Relaxed structures: Fm-3m ThGe(100) on P-3m1 CaMg2Bi2(0001)

8 cells of ThGe(100) on 7 of CaMg2Bi2(0001), with [01-1] along [1-100]; the film is strained by −3.6% and −4.5% in the plane and +0.5% along its normal. The learned potential PET-MAD placed the film on the substrate, for up to three pairs of terminations. DFT then relaxed up to 6 Å on each side of the interface, with the rest of the substrate held and the rest of the film rigid, and the same atoms of each slab alone.

The interface (42 Bi, 21 Ca, 32 Ge, 42 Mg and 32 Th atoms), relaxed in r2SCAN+rVV10:
169
Lattice="0 8.1997 0 -16.5694 -4.0998 0 0 0 46.08" pbc="T T F"
Mg -14.203 -2.73 6.774
Mg -11.836 1.37 6.774
Mg -7.102 1.37 6.774
Mg -2.368 1.37 6.774
Mg -9.469 5.47 6.774
Mg -4.735 5.47 6.774
Mg -0.001 5.47 6.774
Bi -11.834 -1.364 7.393
Bi -7.1 -1.364 7.393
Bi -14.201 2.736 7.393
Bi -9.467 2.736 7.393
Bi -4.733 2.736 7.393
Bi 0.001 2.736 7.393
Bi -2.366 6.836 7.393
Ca -16.564 -4.098 9.362
Ca -14.197 0.001 9.362
Ca -9.463 0.001 9.362
Ca -4.729 0.002 9.362
Ca -11.83 4.101 9.362
Ca -7.096 4.101 9.362
Ca -2.362 4.101 9.362
Bi -14.202 -2.733 11.222
Bi -11.835 1.367 11.222
Bi -7.101 1.367 11.222
Bi -2.367 1.367 11.222
Bi -9.468 5.467 11.222
Bi -4.734 5.466 11.222
Bi 0 5.466 11.222
Mg -11.835 -1.367 12.215
Mg -7.101 -1.367 12.215
Mg -14.202 2.733 12.215
Mg -9.468 2.733 12.215
Mg -4.734 2.733 12.215
Mg 0 2.733 12.215
Mg -2.367 6.833 12.215
Mg -14.202 -2.733 14.184
Mg -11.835 1.367 14.184
Mg -7.101 1.367 14.184
Mg -2.367 1.367 14.184
Mg -9.468 5.467 14.184
Mg -4.734 5.466 14.184
Mg 0 5.466 14.184
Bi -11.835 -1.367 15.177
Bi -7.101 -1.367 15.177
Bi -14.202 2.733 15.177
Bi -9.468 2.733 15.177
Bi -4.734 2.733 15.177
Bi 0 2.733 15.177
Bi -2.367 6.833 15.177
Ca -14.202 0 17.025
Ca -9.468 0 17.025
Ca -4.734 0 17.025
Ca 0 0 17.025
Ca -11.835 4.1 17.025
Ca -7.101 4.1 17.025
Ca -2.367 4.1 17.025
Bi -14.202 -2.733 18.872
Bi -11.835 1.367 18.872
Bi -7.101 1.367 18.872
Bi -2.367 1.367 18.872
Bi -9.468 5.467 18.872
Bi -4.734 5.466 18.872
Bi 0 5.466 18.872
Mg -11.835 -1.367 19.866
Mg -7.101 -1.367 19.866
Mg -14.202 2.733 19.866
Mg -9.468 2.733 19.866
Mg -4.734 2.733 19.866
Mg 0 2.733 19.866
Mg -2.367 6.833 19.866
Mg -14.202 -2.733 21.835
Mg -11.835 1.367 21.835
Mg -7.101 1.367 21.835
Mg -2.367 1.367 21.835
Mg -9.468 5.467 21.835
Mg -4.734 5.466 21.835
Mg 0 5.466 21.835
Bi -11.833 -1.365 22.816
Bi -7.097 -1.373 22.815
Bi -14.216 2.721 22.846
Bi -9.473 2.726 22.816
Bi -4.735 2.734 22.815
Bi -2.352 6.82 22.846
Bi 0.001 2.765 22.873
Ca -4.713 -0.014 24.633
Ca -11.853 4.086 24.634
Ca -16.567 -4.083 24.675
Ca -14.096 0.031 24.732
Ca -9.43 -0.006 24.656
Ca -7.141 4.092 24.65
Ca -2.472 4.127 24.727
Bi -14.258 -2.695 26.456
Bi -6.896 1.363 26.506
Bi -2.297 1.4 26.462
Bi -9.667 5.463 26.506
Bi -11.62 1.386 26.601
Bi -4.957 5.483 26.585
Bi -0.005 5.544 26.889
Mg -7.436 -1.268 27.449
Mg -9.126 2.836 27.45
Mg -16.56 -1.419 27.544
Mg -12.008 -1.312 27.48
Mg -4.547 2.793 27.473
Mg -13.895 2.925 27.487
Mg -2.694 7.019 27.49
Ge -16.541 3.029 29.39
Ge -8.222 -1.129 30.048
Th -6.207 0.932 30.037
Ge -12.44 3.001 29.972
Ge -8.294 2.974 30.043
Th -10.311 5.034 30.04
Ge -4.074 7.095 29.988
Th -14.48 -3.171 30.099
Ge -12.405 -1.144 30.104
Th -14.491 0.912 30.089
Th -10.377 0.913 30.057
Th -2.037 0.929 30.097
Ge -4.111 2.956 30.095
Th -6.141 5.014 30.054
Th -2.02 5.012 30.092
Ge -16.542 -1.145 30.16
Ge -14.478 -3.195 33.106
Th -16.541 -1.141 33.144
Th -12.397 -1.145 33.123
Th -8.251 -1.142 33.099
Ge -14.477 0.917 33.06
Ge -10.333 0.911 33.069
Ge -6.184 0.913 33.076
Ge -2.036 0.905 33.105
Th -16.541 2.955 33.145
Th -12.407 2.962 33.098
Th -8.262 2.958 33.097
Th -4.117 2.957 33.123
Ge -10.329 5.012 33.081
Ge -6.179 5.011 33.07
Ge -2.035 5.017 33.059
Th -4.107 7.062 33.1
Th -14.47 -3.187 36.141
Th -14.47 0.913 36.141
Th -10.327 0.913 36.141
Th -6.185 0.913 36.141
Th -2.043 0.913 36.141
Th -10.327 5.013 36.141
Th -6.185 5.013 36.141
Th -2.043 5.013 36.141
Ge -16.543 -1.135 36.171
Ge -12.4 -1.135 36.171
Ge -8.258 -1.135 36.171
Ge -16.543 2.965 36.171
Ge -12.4 2.965 36.171
Ge -8.258 2.965 36.171
Ge -4.115 2.965 36.171
Ge -4.115 7.065 36.171
Th -16.54 -1.138 39.121
Th -12.397 -1.138 39.121
Th -8.255 -1.138 39.121
Th -16.54 2.962 39.121
Th -12.397 2.962 39.121
Th -8.255 2.962 39.121
Th -4.113 2.962 39.121
Th -4.113 7.062 39.121
Ge -14.468 -3.19 39.355
Ge -14.468 0.91 39.355
Ge -10.325 0.91 39.355
Ge -6.183 0.91 39.355
Ge -2.041 0.91 39.355
Ge -10.325 5.01 39.355
Ge -6.183 5.01 39.355
Ge -2.041 5.01 39.355

The strained slab of Fm-3m ThGe(100) alone (32 Ge and 32 Th atoms), relaxed in r2SCAN+rVV10:
64
Lattice="0 8.1997 0 -16.5694 -4.0998 0 0 0 23.04" pbc="T T F"
Ge -16.537 -1.125 6.858
Ge -12.394 -1.125 6.858
Ge -8.252 -1.125 6.858
Ge -16.537 2.974 6.858
Ge -12.394 2.974 6.858
Ge -8.252 2.974 6.858
Ge -4.109 2.974 6.858
Ge -4.109 7.074 6.858
Th -14.465 -3.175 6.999
Th -14.465 0.924 6.999
Th -10.323 0.924 6.999
Th -6.181 0.924 6.999
Th -2.038 0.924 6.999
Th -10.323 5.024 6.999
Th -6.181 5.024 6.999
Th -2.038 5.024 6.999
Ge -14.466 -3.175 9.972
Th -16.537 -1.125 9.975
Th -12.395 -1.125 9.975
Th -8.252 -1.125 9.975
Ge -14.466 0.925 9.972
Ge -10.323 0.925 9.972
Ge -6.181 0.925 9.972
Ge -2.039 0.925 9.972
Th -16.537 2.975 9.975
Th -12.395 2.975 9.975
Th -8.252 2.975 9.975
Th -4.11 2.975 9.975
Ge -10.323 5.025 9.972
Ge -6.181 5.025 9.972
Ge -2.039 5.025 9.972
Th -4.11 7.074 9.975
Th -14.465 -3.177 13.013
Ge -16.538 -1.125 13.044
Ge -12.396 -1.125 13.044
Ge -8.254 -1.125 13.044
Th -14.465 0.923 13.013
Th -10.323 0.923 13.013
Th -6.181 0.923 13.013
Th -2.038 0.923 13.013
Ge -16.538 2.975 13.044
Ge -12.396 2.975 13.044
Ge -8.254 2.975 13.044
Ge -4.111 2.975 13.044
Th -10.323 5.023 13.013
Th -6.181 5.023 13.013
Th -2.038 5.023 13.013
Ge -4.111 7.075 13.044
Th -16.535 -1.128 15.994
Th -12.393 -1.128 15.994
Th -8.251 -1.128 15.994
Th -16.535 2.972 15.994
Th -12.393 2.972 15.994
Th -8.251 2.972 15.994
Th -4.108 2.972 15.994
Th -4.108 7.072 15.994
Ge -14.463 -3.18 16.227
Ge -14.463 0.92 16.227
Ge -10.321 0.92 16.227
Ge -6.179 0.92 16.227
Ge -2.036 0.92 16.227
Ge -10.321 5.02 16.227
Ge -6.179 5.02 16.227
Ge -2.036 5.02 16.227
